Relaxed structures from a DFT study of CH3CH2CH3 adsorbed on Ru(10-11)

They can include metastable forms and reference structures, such as a clean host or a free molecule. Learned potentials proposed many of the starting structures, and made any amorphous part.

A slab (C3H8Ru56), relaxed in rev-vdW-DF2 with the first 28 atoms held:
67
Lattice="9.7555 0 0 -4.8777 9.4871 0 0 0 25" pbc="T T F"
Ru 3.493 0 6
Ru 8.371 1.355 6
Ru 3.493 2.711 6
Ru -1.385 4.066 6
Ru 3.493 5.421 6
Ru -1.385 6.777 6
Ru 3.493 8.132 6
Ru 0.866 0 6.343
Ru 5.743 1.355 6.343
Ru 0.866 2.711 6.343
Ru 5.744 4.066 6.343
Ru 0.866 5.421 6.343
Ru 5.744 6.777 6.343
Ru 0.866 8.132 6.343
Ru 7.241 0 8.058
Ru 2.363 1.355 8.058
Ru 7.241 2.711 8.058
Ru 2.363 4.066 8.058
Ru -2.515 5.421 8.058
Ru 2.363 6.777 8.058
Ru -2.515 8.132 8.058
Ru 4.614 0 8.401
Ru -0.264 1.355 8.401
Ru 4.614 2.711 8.401
Ru -0.264 4.066 8.401
Ru 4.614 5.421 8.401
Ru -0.264 6.777 8.401
Ru 4.614 8.132 8.401
Ru 1.226 0.009 10.153
Ru 6.102 1.364 10.153
Ru 1.225 2.719 10.153
Ru 6.104 4.075 10.153
Ru 1.227 5.431 10.156
Ru 6.104 6.785 10.154
Ru 1.229 8.141 10.159
Ru 8.352 0.005 10.489
Ru 3.477 1.363 10.486
Ru 8.354 2.714 10.487
Ru 3.475 4.072 10.49
Ru -1.396 5.426 10.486
Ru 3.475 6.782 10.489
Ru -1.396 8.139 10.486
Ru 5.009 0.012 12.147
Ru 0.135 1.359 12.148
Ru 5.012 2.72 12.148
Ru 0.132 4.068 12.145
Ru 5.019 5.43 12.145
Ru 0.128 6.784 12.144
Ru 5.022 8.137 12.141
Ru 2.348 0.008 12.432
Ru 7.22 1.373 12.429
Ru 2.344 2.71 12.43
Ru 7.225 4.074 12.43
Ru 2.354 5.421 12.441
Ru -2.529 6.783 12.432
Ru 2.353 8.147 12.447
H 2.487 5.551 14.582
H 2.138 8.089 14.653
H 0.181 6.489 15.134
H 3.813 7.617 15.144
C 2.752 7.541 15.417
C 2.28 6.102 15.545
H 0.482 4.923 15.92
C 0.803 5.974 15.887
H 2.903 5.563 16.279
H 2.589 8.105 16.351
H 0.591 6.432 16.866

A slab (C3H8Ru56), relaxed in rev-vdW-DF2 with the first 28 atoms held:
67
Lattice="9.7555 0 0 -4.8777 9.4871 0 0 0 25" pbc="T T F"
Ru 3.493 0 6
Ru 8.371 1.355 6
Ru 3.493 2.711 6
Ru -1.385 4.066 6
Ru 3.493 5.421 6
Ru -1.385 6.777 6
Ru 3.493 8.132 6
Ru 0.866 0 6.343
Ru 5.743 1.355 6.343
Ru 0.866 2.711 6.343
Ru 5.744 4.066 6.343
Ru 0.866 5.421 6.343
Ru 5.744 6.777 6.343
Ru 0.866 8.132 6.343
Ru 7.241 0 8.058
Ru 2.363 1.355 8.058
Ru 7.241 2.711 8.058
Ru 2.363 4.066 8.058
Ru -2.515 5.421 8.058
Ru 2.363 6.777 8.058
Ru -2.515 8.132 8.058
Ru 4.614 0 8.401
Ru -0.264 1.355 8.401
Ru 4.614 2.711 8.401
Ru -0.264 4.066 8.401
Ru 4.614 5.421 8.401
Ru -0.264 6.777 8.401
Ru 4.614 8.132 8.401
Ru 1.224 0.009 10.151
Ru 6.105 1.364 10.152
Ru 1.231 2.722 10.159
Ru 6.106 4.074 10.153
Ru 1.231 5.428 10.159
Ru 6.104 6.785 10.153
Ru 1.224 8.14 10.15
Ru 8.355 0.002 10.485
Ru 3.474 1.363 10.49
Ru -1.392 2.715 10.486
Ru 3.474 4.071 10.491
Ru -1.392 5.429 10.486
Ru 3.474 6.78 10.49
Ru -1.4 8.141 10.485
Ru 5.012 0.009 12.148
Ru 0.131 1.356 12.144
Ru 5.027 2.718 12.14
Ru 0.124 4.074 12.145
Ru 5.028 5.425 12.14
Ru 0.131 6.79 12.145
Ru 5.013 8.136 12.147
Ru 7.227 1.361 12.43
Ru 7.23 4.073 12.432
Ru -2.528 6.785 12.431
Ru 2.342 8.153 12.425
Ru -2.535 9.481 12.426
Ru 2.356 2.708 12.457
Ru 2.357 5.439 12.457
H 3.114 2.726 14.433
H 3.122 5.415 14.432
H 1.433 2.781 15.152
H 1.442 5.374 15.154
C 2.509 2.801 15.383
C 2.518 5.346 15.383
H 2.76 1.884 15.936
H 2.777 6.261 15.935
C 2.911 4.072 16.122
H 3.998 4.068 16.304
H 2.427 4.074 17.114

A slab (C3H8Ru56), relaxed in rev-vdW-DF2 with the first 28 atoms held:
67
Lattice="9.7555 0 0 -4.8777 9.4871 0 0 0 25" pbc="T T F"
Ru 3.493 0 6
Ru 8.371 1.355 6
Ru 3.493 2.711 6
Ru -1.385 4.066 6
Ru 3.493 5.421 6
Ru -1.385 6.777 6
Ru 3.493 8.132 6
Ru 0.866 0 6.343
Ru 5.743 1.355 6.343
Ru 0.866 2.711 6.343
Ru 5.744 4.066 6.343
Ru 0.866 5.421 6.343
Ru 5.744 6.777 6.343
Ru 0.866 8.132 6.343
Ru 7.241 0 8.058
Ru 2.363 1.355 8.058
Ru 7.241 2.711 8.058
Ru 2.363 4.066 8.058
Ru -2.515 5.421 8.058
Ru 2.363 6.777 8.058
Ru -2.515 8.132 8.058
Ru 4.614 0 8.401
Ru -0.264 1.355 8.401
Ru 4.614 2.711 8.401
Ru -0.264 4.066 8.401
Ru 4.614 5.421 8.401
Ru -0.264 6.777 8.401
Ru 4.614 8.132 8.401
Ru 1.224 0.009 10.152
Ru 6.102 1.365 10.153
Ru 1.226 2.72 10.153
Ru 6.106 4.076 10.157
Ru 1.227 5.43 10.154
Ru 6.106 6.785 10.157
Ru 1.226 8.14 10.153
Ru 8.355 0.008 10.486
Ru 3.477 1.359 10.486
Ru 8.353 2.717 10.489
Ru 3.482 4.071 10.487
Ru -1.403 5.427 10.489
Ru 3.482 6.784 10.487
Ru -1.403 8.137 10.489
Ru 5.013 0.004 12.147
Ru 0.134 1.365 12.148
Ru 5.009 2.714 12.146
Ru 0.143 4.074 12.142
Ru 5.007 5.429 12.147
Ru 0.143 6.782 12.142
Ru 5.009 8.143 12.147
Ru 2.343 0.017 12.427
Ru 7.221 1.354 12.428
Ru 2.347 2.718 12.431
Ru 7.228 4.064 12.445
Ru 2.351 5.428 12.432
Ru -2.528 6.794 12.445
Ru 2.347 8.139 12.432
H 7.257 4.169 14.636
H -2.489 6.705 14.641
H -0.312 5.431 15.018
H -1.347 3.249 15.649
C -1.954 4.164 15.618
C -1.951 6.698 15.626
H -1.343 7.611 15.67
C -1.122 5.429 15.771
H 7.005 4.093 16.375
H -2.751 6.762 16.381
H -0.628 5.425 16.758

A slab (C3H8Ru56), relaxed in rev-vdW-DF2 with the first 28 atoms held:
67
Lattice="9.7555 0 0 -4.8777 9.4871 0 0 0 25" pbc="T T F"
Ru 3.493 0 6
Ru 8.371 1.355 6
Ru 3.493 2.711 6
Ru -1.385 4.066 6
Ru 3.493 5.421 6
Ru -1.385 6.777 6
Ru 3.493 8.132 6
Ru 0.866 0 6.343
Ru 5.743 1.355 6.343
Ru 0.866 2.711 6.343
Ru 5.744 4.066 6.343
Ru 0.866 5.421 6.343
Ru 5.744 6.777 6.343
Ru 0.866 8.132 6.343
Ru 7.241 0 8.058
Ru 2.363 1.355 8.058
Ru 7.241 2.711 8.058
Ru 2.363 4.066 8.058
Ru -2.515 5.421 8.058
Ru 2.363 6.777 8.058
Ru -2.515 8.132 8.058
Ru 4.614 0 8.401
Ru -0.264 1.355 8.401
Ru 4.614 2.711 8.401
Ru -0.264 4.066 8.401
Ru 4.614 5.421 8.401
Ru -0.264 6.777 8.401
Ru 4.614 8.132 8.401
Ru 1.232 0.009 10.159
Ru 6.105 1.364 10.153
Ru 1.225 2.717 10.153
Ru 6.103 4.074 10.153
Ru 1.225 5.431 10.152
Ru 6.103 6.787 10.153
Ru 1.228 8.14 10.154
Ru 8.363 0.006 10.487
Ru 3.474 1.361 10.491
Ru 8.356 2.719 10.485
Ru 3.476 4.07 10.486
Ru -1.401 5.429 10.487
Ru 3.478 6.78 10.486
Ru -1.404 8.138 10.491
Ru 5.028 0.006 12.138
Ru 0.13 1.369 12.144
Ru 5.016 2.716 12.149
Ru 0.133 4.075 12.147
Ru 5.011 5.426 12.146
Ru 0.137 6.785 12.149
Ru 5.008 8.134 12.144
Ru 7.227 1.365 12.432
Ru 2.342 2.732 12.428
Ru 7.223 4.071 12.431
Ru 2.345 5.431 12.43
Ru -2.535 6.77 12.428
Ru 2.35 8.137 12.432
Ru 2.366 0.008 12.466
H 3.154 0.001 14.307
H -3.45 9.478 14.94
C -2.387 9.465 15.237
H -2.323 7.288 15.327
H 2.579 2.147 15.435
C -2.058 8.16 15.949
C 2.833 1.243 16.013
H 3.908 1.285 16.249
H -0.983 8.093 16.18
H -2.62 8.082 16.892
H 2.271 1.279 16.959

A slab (C3H8Ru56), relaxed in rev-vdW-DF2 with the first 28 atoms held:
67
Lattice="9.7555 0 0 -4.8777 9.4871 0 0 0 25" pbc="T T F"
Ru 3.493 0 6
Ru 8.371 1.355 6
Ru 3.493 2.711 6
Ru -1.385 4.066 6
Ru 3.493 5.421 6
Ru -1.385 6.777 6
Ru 3.493 8.132 6
Ru 0.866 0 6.343
Ru 5.743 1.355 6.343
Ru 0.866 2.711 6.343
Ru 5.744 4.066 6.343
Ru 0.866 5.421 6.343
Ru 5.744 6.777 6.343
Ru 0.866 8.132 6.343
Ru 7.241 0 8.058
Ru 2.363 1.355 8.058
Ru 7.241 2.711 8.058
Ru 2.363 4.066 8.058
Ru -2.515 5.421 8.058
Ru 2.363 6.777 8.058
Ru -2.515 8.132 8.058
Ru 4.614 0 8.401
Ru -0.264 1.355 8.401
Ru 4.614 2.711 8.401
Ru -0.264 4.066 8.401
Ru 4.614 5.421 8.401
Ru -0.264 6.777 8.401
Ru 4.614 8.132 8.401
Ru 1.225 0.009 10.153
Ru 6.103 1.365 10.153
Ru 1.227 2.72 10.155
Ru 6.105 4.074 10.153
Ru 1.231 5.43 10.16
Ru 6.104 6.786 10.153
Ru 1.225 8.14 10.152
Ru 8.354 0.003 10.486
Ru 3.475 1.362 10.49
Ru 8.358 2.715 10.485
Ru 3.475 4.072 10.49
Ru -1.395 5.429 10.485
Ru 3.474 6.781 10.491
Ru -1.401 8.141 10.486
Ru 5.013 0.009 12.148
Ru 0.131 1.359 12.146
Ru 5.02 2.718 12.146
Ru 0.127 4.072 12.141
Ru 5.024 5.427 12.141
Ru 0.131 6.788 12.146
Ru 5.013 8.137 12.148
Ru 2.344 0 12.43
Ru 7.226 1.363 12.43
Ru 2.347 2.708 12.44
Ru 7.229 4.073 12.431
Ru -2.53 6.785 12.431
Ru 2.342 8.149 12.429
Ru 2.357 5.435 12.453
H 2.449 2.849 14.605
H 3.044 5.326 14.562
H 4.85 3.543 15.081
H 1.347 5.059 15.157
C 2.409 4.881 15.377
C 2.731 3.404 15.546
H 4.397 2.052 15.937
C 4.193 3.13 15.866
H 2.069 2.96 16.309
H 2.676 5.463 16.274
H 4.476 3.599 16.821
